Relaxed structures from a DFT study of Se on Si's site at the coherent twin boundary on (111) in Si (Fd-3m)

They can include metastable forms, forms that only their symmetry keeps from distorting, and reference structures, such as a clean host or a free molecule. Many lattices were held, and may come from another functional. Learned potentials proposed many of the starting structures, and made any amorphous part.

A periodic cell with the fault and a point defect at one site (1 Se and 287 Si atoms), relaxed in r2SCAN:
288
Lattice="11.54 -6.6626 0 0 13.3252 0 0 0 37.7229" pbc="T T T"
Si 9.611 -3.331 2.337
Si 3.846 -0.027 2.332
Si 7.694 -0.001 2.339
Si 11.535 0.004 2.337
Si 1.899 3.345 2.332
Si 5.793 3.345 2.33
Si 9.62 3.333 2.337
Si 3.846 6.664 2.339
Si 7.696 6.666 2.337
Si 11.537 6.661 2.338
Si 1.921 9.989 2.337
Si 5.77 9.988 2.336
Si 3.846 2.221 2.936
Si 11.531 -4.442 3.12
Si 5.773 -1.118 3.12
Si 9.617 -1.111 3.124
Si 7.7 2.221 3.12
Si 11.538 2.221 3.125
Si 1.917 5.559 3.12
Si 5.773 5.558 3.12
Si 9.615 5.551 3.125
Si 3.846 8.885 3.124
Si 7.692 8.883 3.125
Si 1.918 12.207 3.12
Si 11.513 -4.43 5.47
Si 5.77 -1.142 5.47
Si 9.606 -1.108 5.479
Se 3.845 2.221 5.481
Si 7.716 2.233 5.47
Si 1.896 5.569 5.471
Si 5.792 5.565 5.471
Si 9.622 5.556 5.48
Si -0.001 8.883 5.478
Si 3.844 8.873 5.479
Si 7.692 8.883 5.478
Si 1.921 12.185 5.47
Si 7.696 -2.227 6.266
Si 11.529 -2.217 6.264
Si 1.763 1.018 6.324
Si 5.929 1.014 6.324
Si 9.619 1.109 6.263
Si 7.7 4.445 6.265
Si 11.536 4.437 6.265
Si 3.842 4.625 6.323
Si 1.919 7.779 6.266
Si 5.769 7.775 6.263
Si 9.61 7.772 6.265
Si 3.844 11.093 6.264
Si 9.616 -5.551 8.617
Si 7.688 -2.221 8.618
Si 11.534 -2.22 8.618
Si 1.92 1.109 8.647
Si 5.768 1.108 8.646
Si 9.612 1.112 8.616
Si 3.844 4.442 8.646
Si 7.694 4.443 8.618
Si 1.92 7.769 8.618
Si 5.769 7.769 8.616
Si 0.001 11.104 8.617
Si 3.844 11.099 8.618
Si 9.611 -3.331 9.407
Si 3.845 -0.006 9.412
Si 7.696 -0.003 9.413
Si 11.535 0.001 9.407
Si 1.918 3.332 9.412
Si 5.771 3.332 9.412
Si 9.617 3.331 9.407
Si 3.845 6.667 9.413
Si 7.694 6.664 9.407
Si 11.533 6.659 9.413
Si 1.92 9.989 9.407
Si 5.768 9.989 9.407
Si 9.614 -3.333 11.782
Si 3.845 -0.002 11.785
Si 7.696 -0.004 11.787
Si 11.538 0 11.782
Si 1.92 3.331 11.785
Si 5.769 3.331 11.785
Si 9.615 3.33 11.781
Si 3.844 6.667 11.787
Si 7.691 6.662 11.782
Si 11.533 6.659 11.787
Si 1.921 9.993 11.782
Si 5.768 9.993 11.782
Si 7.692 -2.225 12.573
Si 11.536 -2.221 12.571
Si 1.919 1.108 12.569
Si 5.77 1.108 12.569
Si 9.617 1.11 12.573
Si 3.844 4.444 12.57
Si 7.692 4.442 12.571
Si 11.537 4.438 12.573
Si 1.919 7.774 12.573
Si 5.769 7.774 12.573
Si 9.612 7.773 12.573
Si 3.845 11.102 12.571
Si 9.614 -5.551 14.926
Si 7.692 -2.223 14.926
Si 11.538 -2.221 14.924
Si 1.922 1.11 14.924
Si 5.769 1.11 14.924
Si 9.616 1.111 14.926
Si 3.845 4.442 14.924
Si 7.692 4.442 14.925
Si 11.538 4.441 14.926
Si 1.92 7.774 14.926
Si 5.769 7.774 14.926
Si 3.845 11.104 14.925
Si 11.538 -4.442 15.708
Si 5.769 -1.111 15.708
Si 9.615 -1.11 15.709
Si 3.845 2.22 15.708
Si 7.692 2.221 15.708
Si 11.538 2.221 15.712
Si 1.921 5.552 15.708
Si 5.768 5.552 15.709
Si 9.615 5.552 15.709
Si 3.845 8.883 15.709
Si 7.691 8.883 15.712
Si 1.922 12.214 15.708
Si 7.692 -4.441 18.067
Si 11.539 -4.441 18.063
Si 1.922 -1.11 18.064
Si 5.769 -1.11 18.064
Si 9.615 -1.11 18.064
Si 3.845 2.221 18.063
Si 7.692 2.221 18.064
Si 11.538 2.221 18.067
Si 1.922 5.553 18.064
Si 5.769 5.553 18.064
Si 9.615 5.553 18.064
Si 3.845 8.884 18.065
Si 11.539 -6.662 18.849
Si 5.768 -3.331 18.85
Si 9.616 -3.331 18.849
Si 3.845 0 18.849
Si 7.692 0 18.849
Si 11.539 0 18.849
Si 1.922 3.332 18.849
Si 5.768 3.332 18.849
Si 9.615 3.332 18.85
Si 3.845 6.663 18.849
Si 7.692 6.663 18.85
Si 1.922 9.995 18.85
Si 5.769 -3.33 21.205
Si 9.616 -3.33 21.204
Si -0.001 0.001 21.204
Si 3.845 0.001 21.204
Si 7.692 0.001 21.204
Si 11.539 0.001 21.204
Si 1.922 3.332 21.204
Si 5.769 3.332 21.204
Si 9.615 3.332 21.205
Si 3.845 6.663 21.204
Si 7.692 6.663 21.205
Si 1.922 9.995 21.205
Si 9.615 -5.551 21.989
Si 3.845 -2.22 21.989
Si 7.692 -2.22 21.989
Si 11.539 -2.22 21.989
Si 1.922 1.111 21.989
Si 5.768 1.111 21.989
Si 9.615 1.111 21.989
Si 3.845 4.443 21.989
Si 7.692 4.443 21.989
Si 11.539 4.443 21.989
Si 1.922 7.774 21.989
Si 5.769 7.774 21.989
Si 9.615 -5.551 24.344
Si 3.845 -2.219 24.344
Si 7.692 -2.219 24.344
Si 11.538 -2.219 24.344
Si 1.922 1.112 24.344
Si 5.768 1.112 24.344
Si 9.615 1.112 24.344
Si 3.845 4.443 24.344
Si 7.692 4.443 24.344
Si 11.539 4.443 24.344
Si 1.922 7.775 24.344
Si 5.769 7.775 24.344
Si 7.692 -4.44 25.128
Si 11.538 -4.44 25.128
Si 1.922 -1.109 25.128
Si 5.768 -1.109 25.128
Si 9.615 -1.109 25.128
Si 3.845 2.222 25.128
Si 7.692 2.222 25.128
Si 11.538 2.222 25.128
Si 1.921 5.554 25.128
Si 5.768 5.554 25.128
Si 9.615 5.554 25.128
Si 3.845 8.885 25.128
Si 7.692 -4.44 27.481
Si 11.539 -4.439 27.481
Si 1.922 -1.108 27.481
Si 5.768 -1.109 27.481
Si 9.615 -1.108 27.481
Si 3.845 2.223 27.482
Si 7.692 2.223 27.481
Si 11.539 2.223 27.481
Si 1.922 5.554 27.481
Si 5.769 5.554 27.481
Si 9.616 5.554 27.481
Si 3.845 8.885 27.481
Si 5.769 -3.329 28.269
Si 9.615 -3.329 28.269
Si -0.001 0.002 28.268
Si 3.845 0.002 28.269
Si 7.691 0.002 28.268
Si 11.539 0.002 28.269
Si 1.922 3.333 28.269
Si 5.768 3.333 28.27
Si 9.615 3.333 28.269
Si 3.845 6.664 28.268
Si 7.692 6.664 28.269
Si 1.922 9.996 28.269
Si 5.769 -3.329 30.643
Si 9.616 -3.33 30.643
Si 0 0.002 30.642
Si 3.846 0.002 30.643
Si 7.692 0.002 30.641
Si 1.922 3.333 30.643
Si 5.769 3.333 30.644
Si 9.616 3.333 30.643
Si -0.001 6.664 30.643
Si 3.846 6.663 30.641
Si 7.692 6.664 30.643
Si 1.922 9.996 30.643
Si 7.692 -4.44 31.431
Si 1.923 -1.108 31.431
Si 5.769 -1.108 31.431
Si 9.615 -1.108 31.429
Si -0.001 2.223 31.431
Si 3.846 2.223 31.432
Si 7.692 2.222 31.43
Si 1.923 5.554 31.431
Si 5.769 5.554 31.43
Si 9.617 5.555 31.428
Si -0.001 8.885 31.431
Si 3.846 8.884 31.429
Si 7.692 -4.441 33.784
Si 1.923 -1.109 33.784
Si 5.769 -1.109 33.784
Si 9.615 -1.109 33.781
Si -0.001 2.222 33.784
Si 3.846 2.222 33.786
Si 7.692 2.222 33.784
Si 1.922 5.553 33.784
Si 5.769 5.553 33.784
Si 9.617 5.554 33.781
Si -0.001 8.885 33.784
Si 3.846 8.883 33.781
Si 9.616 -5.551 34.567
Si 7.693 -2.22 34.567
Si 11.537 -2.218 34.564
Si 1.922 1.112 34.57
Si 5.77 1.111 34.57
Si 9.616 1.112 34.567
Si 3.846 4.443 34.57
Si 7.695 4.444 34.563
Si 1.923 7.774 34.567
Si 5.769 7.774 34.567
Si 0 11.106 34.567
Si 3.846 11.103 34.563
Si 9.616 -5.552 36.922
Si 7.693 -2.22 36.922
Si 11.533 -2.216 36.917
Si 1.922 1.11 36.927
Si 5.77 1.11 36.927
Si 9.616 1.111 36.922
Si 3.846 4.444 36.927
Si 7.699 4.446 36.916
Si 1.923 7.773 36.922
Si 5.769 7.773 36.923
Si -0.001 11.105 36.922
Si 3.846 11.098 36.916
Si 5.77 -3.332 37.704
Si 9.615 -3.331 37.705
Si 3.846 -0.004 37.701
Si 7.694 -0.001 37.707
Si 11.538 0.002 37.705
Si 1.919 3.334 37.701
Si 5.773 3.334 37.7
Si 9.617 3.332 37.705
Si 3.846 6.665 37.707
Si 7.694 6.664 37.705
Si 11.538 6.662 37.707
Si 1.922 9.993 37.705

A periodic cell with the fault and a point defect at one site (1 Se and 287 Si atoms), relaxed in r2SCAN:
288
Lattice="11.54 -6.6626 0 0 13.3252 0 0 0 37.7229" pbc="T T T"
Si 9.611 -3.332 2.34
Si 3.848 -0.186 2.281
Si 7.701 -0.006 2.34
Si 11.534 0.005 2.337
Si 9.619 3.33 2.338
Si 1.759 3.428 2.279
Si 5.928 3.422 2.279
Si 3.845 6.673 2.34
Si 7.693 6.666 2.338
Si 11.529 6.657 2.34
Si 1.92 9.99 2.34
Si 5.771 9.987 2.337
Si 11.513 -4.457 3.136
Si 5.794 -1.129 3.135
Si 9.624 -1.115 3.127
Se 3.846 2.219 3.124
Si 7.717 2.205 3.136
Si 11.537 2.22 3.127
Si 9.606 5.546 3.126
Si 1.919 5.583 3.135
Si 5.768 5.58 3.136
Si 3.846 8.892 3.127
Si 7.691 8.882 3.127
Si 1.897 12.2 3.136
Si 11.529 -4.443 5.486
Si 5.771 -1.12 5.486
Si 9.613 -1.111 5.481
Si 7.699 2.22 5.486
Si 11.538 2.22 5.48
Si 1.916 5.558 5.486
Si 5.772 5.557 5.486
Si 9.615 5.551 5.481
Si 3.844 8.881 5.481
Si 7.691 8.882 5.48
Si 1.917 12.206 5.486
Si 3.844 2.218 5.662
Si 7.695 -2.227 6.269
Si 11.535 -2.222 6.267
Si 1.897 1.095 6.274
Si 5.79 1.095 6.272
Si 9.619 1.108 6.268
Si 7.693 4.441 6.268
Si 11.533 4.437 6.268
Si 3.844 4.466 6.272
Si 1.919 7.777 6.268
Si 5.769 7.776 6.268
Si 9.609 7.77 6.268
Si 3.843 11.101 6.267
Si 7.691 -2.224 8.621
Si 11.535 -2.221 8.62
Si 1.917 1.107 8.626
Si 5.77 1.107 8.625
Si 9.615 1.108 8.621
Si 3.843 4.444 8.624
Si 7.692 4.441 8.62
Si 11.536 4.439 8.621
Si 1.919 7.773 8.621
Si 5.767 7.773 8.621
Si 9.612 7.771 8.621
Si 3.844 11.101 8.62
Si 9.613 -3.333 9.407
Si 3.844 -0.003 9.403
Si 7.697 -0.006 9.412
Si 11.537 -0.001 9.408
Si 1.919 3.33 9.403
Si 5.768 3.33 9.403
Si 9.614 3.329 9.407
Si 3.843 6.668 9.412
Si 7.69 6.661 9.407
Si 11.53 6.657 9.413
Si 1.92 9.992 9.407
Si 5.767 9.992 9.408
Si 9.614 -3.333 11.781
Si 3.844 -0.001 11.778
Si 7.693 -0.002 11.784
Si 11.538 -0.001 11.781
Si 1.921 3.33 11.778
Si 5.767 3.33 11.778
Si 9.614 3.33 11.781
Si 3.844 6.664 11.784
Si 7.691 6.662 11.781
Si 11.535 6.66 11.785
Si 1.921 9.993 11.781
Si 5.768 9.993 11.781
Si 7.691 -2.223 12.57
Si 11.538 -2.222 12.567
Si 1.921 1.109 12.567
Si 5.768 1.109 12.567
Si 9.615 1.11 12.57
Si 3.844 4.441 12.567
Si 7.691 4.44 12.567
Si 11.537 4.44 12.57
Si 1.921 7.773 12.57
Si 5.768 7.773 12.57
Si 9.613 7.772 12.57
Si 3.844 11.104 12.567
Si 3.845 -2.221 14.921
Si 7.692 -2.222 14.923
Si 1.922 1.11 14.921
Si 5.768 1.11 14.921
Si 9.616 1.11 14.923
Si -0.001 4.441 14.921
Si 3.845 4.441 14.921
Si 7.692 4.441 14.92
Si 11.539 4.441 14.923
Si 1.922 7.773 14.923
Si 5.769 7.773 14.923
Si 9.615 7.773 14.923
Si 11.539 -4.443 15.705
Si 1.922 -1.111 15.705
Si 5.768 -1.111 15.705
Si 9.616 -1.111 15.705
Si 3.845 2.22 15.705
Si 7.692 2.22 15.705
Si 11.539 2.22 15.707
Si 1.922 5.551 15.705
Si 5.768 5.551 15.705
Si 9.615 5.551 15.705
Si 3.845 8.883 15.705
Si 7.692 8.883 15.707
Si 1.922 -1.111 18.06
Si 5.769 -1.111 18.06
Si 9.616 -1.111 18.06
Si -0.001 2.22 18.06
Si 3.846 2.22 18.06
Si 7.692 2.22 18.06
Si 1.922 5.551 18.06
Si 5.769 5.551 18.06
Si 9.615 5.551 18.06
Si -0.001 8.883 18.062
Si 3.846 8.883 18.06
Si 7.692 8.883 18.062
Si 5.769 -3.332 18.845
Si 9.616 -3.332 18.845
Si 3.846 -0.001 18.845
Si 7.692 -0.001 18.845
Si 1.922 3.331 18.845
Si 5.769 3.331 18.845
Si 9.615 3.331 18.845
Si -0.001 6.662 18.845
Si 3.846 6.662 18.845
Si 7.692 6.662 18.845
Si 11.539 6.662 18.845
Si 1.922 9.993 18.845
Si 5.769 -3.332 21.2
Si 9.616 -3.332 21.2
Si 3.846 -0.001 21.2
Si 7.692 -0.001 21.2
Si 1.923 3.331 21.2
Si 5.769 3.33 21.2
Si 9.616 3.33 21.2
Si -0.001 6.662 21.2
Si 3.846 6.662 21.2
Si 7.692 6.662 21.2
Si 1.922 9.993 21.2
Si -0.001 13.324 21.2
Si 3.846 -2.222 21.984
Si 7.693 -2.222 21.985
Si 1.922 1.11 21.985
Si 5.769 1.11 21.985
Si 9.616 1.11 21.985
Si -0.001 4.441 21.985
Si 3.846 4.441 21.985
Si 7.692 4.441 21.985
Si 1.922 7.772 21.985
Si 5.769 7.772 21.985
Si 9.616 7.772 21.985
Si -0.001 11.104 21.985
Si 3.846 -2.222 24.339
Si 7.693 -2.222 24.34
Si 1.923 1.109 24.34
Si 5.769 1.109 24.34
Si 9.616 1.109 24.34
Si -0.001 4.441 24.339
Si 3.846 4.441 24.34
Si 7.692 4.441 24.339
Si 1.923 7.772 24.34
Si 5.769 7.772 24.34
Si 9.616 7.772 24.34
Si -0.001 11.103 24.34
Si 5.769 -1.112 25.123
Si 9.616 -1.112 25.124
Si -0.001 2.22 25.123
Si 3.846 2.22 25.124
Si 7.692 2.22 25.124
Si 1.922 5.551 25.123
Si 5.769 5.551 25.124
Si 9.616 5.551 25.124
Si -0.001 8.882 25.123
Si 3.846 8.883 25.124
Si 7.692 8.882 25.123
Si 1.923 12.214 25.123
Si 7.693 -4.443 27.476
Si 1.923 -1.112 27.476
Si 5.769 -1.112 27.476
Si 9.616 -1.112 27.477
Si 0 2.22 27.476
Si 3.846 2.22 27.477
Si 7.693 2.22 27.476
Si 1.923 5.551 27.476
Si 5.77 5.551 27.477
Si 9.616 5.551 27.477
Si -0.001 8.883 27.476
Si 3.846 8.883 27.477
Si 9.616 -3.333 28.265
Si 0 -0.001 28.263
Si 3.846 -0.001 28.265
Si 7.692 -0.001 28.263
Si 1.923 3.33 28.265
Si 5.769 3.33 28.265
Si 9.616 3.33 28.264
Si -0.001 6.662 28.265
Si 3.846 6.661 28.263
Si 7.693 6.662 28.265
Si 1.922 9.993 28.265
Si 5.77 9.993 28.265
Si 9.616 -3.332 30.639
Si 0 -0.001 30.636
Si 3.846 -0.001 30.639
Si 7.692 -0.001 30.636
Si 1.923 3.331 30.639
Si 5.769 3.33 30.639
Si 9.616 3.33 30.638
Si -0.001 6.662 30.639
Si 3.846 6.661 30.636
Si 7.693 6.662 30.638
Si 1.923 9.993 30.639
Si 5.77 9.992 30.639
Si 7.693 -4.443 31.427
Si 1.923 -1.111 31.426
Si 5.77 -1.112 31.426
Si 9.615 -1.11 31.424
Si 0 2.22 31.426
Si 3.846 2.22 31.426
Si 7.693 2.22 31.426
Si 1.923 5.552 31.426
Si 5.769 5.552 31.426
Si 9.618 5.552 31.423
Si -0.001 8.883 31.427
Si 3.846 8.881 31.424
Si 7.693 -4.442 33.781
Si 11.538 -4.442 33.779
Si 5.77 -1.113 33.779
Si 9.613 -1.11 33.775
Si 3.846 2.22 33.781
Si 7.694 2.22 33.779
Si 1.922 5.553 33.779
Si 5.77 5.553 33.779
Si 9.619 5.553 33.775
Si -0.001 8.883 33.781
Si 3.846 8.88 33.776
Si 1.922 12.213 33.779
Si 7.694 -2.221 34.564
Si 11.536 -2.219 34.556
Si 1.922 1.109 34.562
Si 5.771 1.109 34.561
Si 9.616 1.109 34.564
Si 3.846 4.442 34.561
Si 7.696 4.443 34.557
Si 1.923 7.773 34.564
Si 5.769 7.773 34.564
Si 9.616 7.772 34.565
Si -0.001 11.104 34.565
Si 3.846 11.1 34.557
Si 7.695 -2.223 36.92
Si 11.534 -2.219 36.914
Si 1.918 1.108 36.917
Si 5.773 1.107 36.916
Si 9.618 1.108 36.92
Si 3.845 4.446 36.916
Si 7.697 4.444 36.914
Si 11.536 4.44 36.921
Si 1.922 7.776 36.92
Si 5.769 7.776 36.92
Si 9.613 7.771 36.921
Si 3.845 11.099 36.915
Si 5.77 -3.329 37.706
Si 9.618 -3.334 37.708
Si 3.846 -0.002 37.681
Si 7.696 -0.003 37.707
Si 1.92 3.332 37.68
Si 5.771 3.332 37.678
Si 9.613 3.328 37.707
Si 0.002 6.661 37.706
Si 3.846 6.666 37.707
Si 7.689 6.661 37.707
Si 11.535 6.66 37.707
Si 1.921 9.997 37.708

A periodic cell with the fault and a point defect at one site (1 Se and 287 Si atoms), relaxed in r2SCAN:
288
Lattice="11.54 -6.6626 0 0 13.3252 0 0 0 37.7229" pbc="T T T"
Si 5.771 -3.331 2.34
Si 9.614 -3.324 2.345
Si 3.857 0 2.346
Si 7.695 0 2.341
Si 1.929 3.338 2.346
Si 5.772 3.331 2.341
Si 9.614 3.324 2.345
Si 0.001 6.661 2.341
Si 3.849 6.662 2.342
Si 7.687 6.662 2.345
Si 1.93 9.986 2.345
Si 0.001 -0.001 2.525
Si 7.693 -4.442 3.127
Si 1.948 -1.125 3.133
Si 5.776 -1.113 3.129
Si 9.617 -1.106 3.129
Si 0.001 2.247 3.133
Si 3.85 2.221 3.128
Si 7.691 2.217 3.129
Si 5.767 5.55 3.129
Si 9.594 5.538 3.135
Si 1.926 5.556 3.129
Si 0.001 8.881 3.127
Si 3.853 8.879 3.129
Si 5.771 -1.112 5.484
Si 9.615 -1.11 5.484
Si -0.001 2.223 5.487
Si 3.848 2.22 5.482
Si 7.692 2.219 5.484
Si 9.613 5.549 5.488
Si 1.923 5.552 5.484
Si 5.768 5.55 5.484
Si 0 8.88 5.482
Si 3.847 8.88 5.484
Si 7.691 8.883 5.481
Si 1.927 12.211 5.487
Si 7.693 -2.223 6.266
Si 11.538 -2.216 6.271
Si 1.924 1.109 6.261
Si 5.769 1.109 6.266
Si 9.616 1.109 6.266
Si 3.846 4.44 6.266
Si 7.687 4.437 6.272
Si 1.923 7.772 6.266
Si 5.769 7.772 6.265
Si 9.615 7.773 6.261
Si 0 11.102 6.262
Si 3.852 11.099 6.271
Si 7.691 -2.223 8.619
Si 11.538 -2.22 8.622
Si 1.922 1.108 8.616
Si 5.768 1.109 8.619
Si 9.615 1.109 8.619
Si 3.844 4.439 8.619
Si 7.689 4.439 8.623
Si 11.539 4.44 8.616
Si 1.921 7.771 8.619
Si 5.768 7.771 8.618
Si 9.615 7.771 8.616
Si 3.847 11.101 8.622
Si 9.614 -3.333 9.405
Si 3.845 -0.002 9.406
Si 7.691 -0.002 9.406
Si 11.537 0 9.409
Si 1.921 3.329 9.406
Si 5.766 3.329 9.409
Si 9.615 3.33 9.406
Si 3.844 6.66 9.406
Si 7.691 6.661 9.405
Si 11.538 6.661 9.404
Si 1.922 9.992 9.406
Si 5.77 9.991 9.409
Si 9.614 -3.333 11.78
Si 3.845 -0.002 11.78
Si 7.691 -0.002 11.78
Si 11.537 -0.001 11.782
Si 1.921 3.329 11.78
Si 5.767 3.329 11.782
Si 9.615 3.33 11.78
Si 3.844 6.66 11.78
Si 7.691 6.661 11.779
Si 11.538 6.661 11.779
Si 1.921 9.992 11.78
Si 5.769 9.991 11.782
Si 7.691 -2.223 12.568
Si 11.537 -2.223 12.567
Si 1.921 1.108 12.567
Si 5.768 1.108 12.569
Si 9.614 1.109 12.568
Si 3.843 4.44 12.568
Si 7.691 4.44 12.567
Si 11.538 4.44 12.568
Si 1.921 7.771 12.568
Si 5.767 7.77 12.568
Si 9.614 7.771 12.567
Si 3.844 11.102 12.567
Si 7.692 -2.222 14.921
Si 11.538 -2.223 14.921
Si 1.921 1.109 14.921
Si 5.768 1.108 14.922
Si 9.615 1.109 14.921
Si 3.845 4.44 14.921
Si 7.692 4.44 14.92
Si 11.538 4.44 14.921
Si 1.922 7.771 14.921
Si 5.768 7.771 14.921
Si 9.615 7.771 14.92
Si 3.845 11.103 14.921
Si 11.538 -4.444 15.705
Si 5.768 -1.113 15.705
Si 9.615 -1.112 15.705
Si 3.845 2.219 15.705
Si 7.692 2.219 15.705
Si 11.538 2.219 15.705
Si 1.921 5.55 15.705
Si 5.768 5.55 15.705
Si 9.615 5.551 15.705
Si 3.845 8.882 15.705
Si 7.692 8.882 15.705
Si 1.922 12.213 15.705
Si 5.77 -1.112 18.06
Si 9.616 -1.112 18.06
Si 0 2.219 18.06
Si 3.846 2.219 18.06
Si 7.693 2.219 18.06
Si 1.923 5.551 18.06
Si 5.77 5.551 18.06
Si 9.616 5.551 18.06
Si 0 8.882 18.06
Si 3.846 8.882 18.06
Si 7.693 8.882 18.06
Si 1.923 12.213 18.06
Si 9.616 -3.333 18.844
Si 3.846 -0.002 18.845
Si 7.693 -0.002 18.844
Si 1.923 3.33 18.844
Si 5.77 3.33 18.845
Si 9.617 3.33 18.844
Si 0 6.661 18.844
Si 3.846 6.661 18.844
Si 7.693 6.661 18.844
Si 1.923 9.992 18.845
Si 5.77 9.992 18.845
Si 0 13.324 18.845
Si 5.771 -3.332 21.2
Si 9.618 -3.332 21.2
Si 0.001 -0.001 21.2
Si 3.848 -0.001 21.2
Si 7.694 -0.001 21.199
Si 1.924 3.33 21.2
Si 5.771 3.331 21.199
Si 9.618 3.33 21.199
Si 0.001 6.662 21.199
Si 3.848 6.662 21.199
Si 7.694 6.662 21.2
Si 1.925 9.993 21.2
Si 9.618 -5.553 21.984
Si 3.848 -2.222 21.984
Si 7.695 -2.222 21.984
Si 1.925 1.11 21.984
Si 5.772 1.11 21.984
Si 9.618 1.109 21.984
Si 0.001 4.441 21.984
Si 3.848 4.441 21.984
Si 7.695 4.441 21.984
Si 1.925 7.772 21.984
Si 5.771 7.772 21.984
Si 0.001 11.103 21.984
Si 9.62 -5.552 24.339
Si 3.85 -2.221 24.34
Si 7.696 -2.221 24.339
Si 1.927 1.11 24.339
Si 5.773 1.111 24.339
Si 9.619 1.11 24.339
Si 0.003 4.441 24.339
Si 3.85 4.442 24.339
Si 7.696 4.442 24.339
Si 1.926 7.773 24.338
Si 5.773 7.773 24.339
Si 0.003 11.104 24.339
Si 7.696 -4.442 25.122
Si 1.926 -1.111 25.123
Si 5.773 -1.11 25.123
Si 9.619 -1.111 25.123
Si 0.003 2.22 25.123
Si 3.85 2.221 25.122
Si 7.697 2.221 25.123
Si 1.927 5.552 25.123
Si 5.773 5.553 25.123
Si 9.62 5.552 25.123
Si 0.003 8.883 25.122
Si 3.849 8.883 25.123
Si 7.698 -4.441 27.475
Si 1.929 -1.111 27.477
Si 5.775 -1.109 27.476
Si 9.62 -1.11 27.476
Si 0.005 2.221 27.477
Si 3.852 2.222 27.476
Si 7.698 2.222 27.476
Si 1.928 5.552 27.476
Si 5.774 5.554 27.476
Si 9.622 5.553 27.477
Si 0.005 8.884 27.476
Si 3.851 8.884 27.476
Si 5.774 -3.33 28.262
Si 9.621 -3.331 28.264
Si 0.006 0 28.265
Si 3.852 0.001 28.264
Si 7.698 0.001 28.265
Si 1.928 3.332 28.264
Si 5.775 3.333 28.262
Si 9.621 3.332 28.264
Si 0.004 6.662 28.262
Si 3.851 6.663 28.265
Si 7.698 6.663 28.264
Si 1.928 9.994 28.264
Si 5.773 -3.329 30.634
Si 9.622 -3.328 30.637
Si 0.006 0.001 30.639
Si 3.855 0.002 30.637
Si 7.699 0.002 30.639
Si 1.93 3.334 30.637
Si 5.778 3.335 30.635
Si 9.622 3.33 30.637
Si 0.005 6.661 30.635
Si 3.852 6.664 30.639
Si 7.697 6.664 30.637
Si 1.93 9.993 30.638
Si 7.696 -4.438 31.42
Si 1.931 -1.11 31.422
Si 5.776 -1.11 31.426
Si 9.622 -1.108 31.426
Si 0.006 2.223 31.422
Si 3.856 2.224 31.421
Si 7.698 2.223 31.427
Si 1.928 5.554 31.426
Si 5.776 5.554 31.426
Si 9.622 5.553 31.423
Si 0.006 8.881 31.421
Si 3.854 8.885 31.426
Si 7.694 -4.438 33.775
Si 1.933 -1.112 33.775
Si 5.779 -1.111 33.78
Si 9.622 -1.106 33.78
Si 0.006 2.226 33.775
Si 3.857 2.225 33.776
Si 7.696 2.22 33.781
Si 1.929 5.557 33.78
Si 5.773 5.552 33.781
Si 9.619 5.551 33.776
Si 0.005 8.879 33.777
Si 3.855 8.883 33.78
Si 9.621 -5.55 34.538
Si 1.93 1.112 34.538
Si 0.006 11.105 34.539
Si 3.856 -2.222 34.565
Si 7.702 -2.221 34.566
Si 5.773 1.109 34.567
Si 9.621 1.115 34.568
Si 0.006 4.447 34.565
Si 3.849 4.442 34.567
Si 7.695 4.441 34.565
Si 1.93 7.777 34.567
Si 5.778 7.772 34.568
Si 9.459 -5.455 36.86
Si 3.861 -2.226 36.921
Si 7.694 -2.214 36.92
Si 5.779 1.111 36.921
Si 9.619 1.108 36.923
Si 2.086 1.202 36.862
Si 3.853 4.447 36.921
Si 7.689 4.437 36.921
Si 0.005 4.453 36.921
Si 1.93 7.767 36.92
Si 5.77 7.773 36.922
Si 0.008 10.921 36.862
Si 5.783 -3.335 37.709
Si 9.619 -3.299 37.717
Se 0.003 0 37.707
Si 3.876 -0.014 37.718
Si 7.696 0 37.711
Si 5.766 3.328 37.709
Si 9.597 3.318 37.718
Si 1.927 3.36 37.718
Si 7.672 6.649 37.717
Si 0.005 6.673 37.709
Si 3.849 6.663 37.711
Si 1.954 9.978 37.718
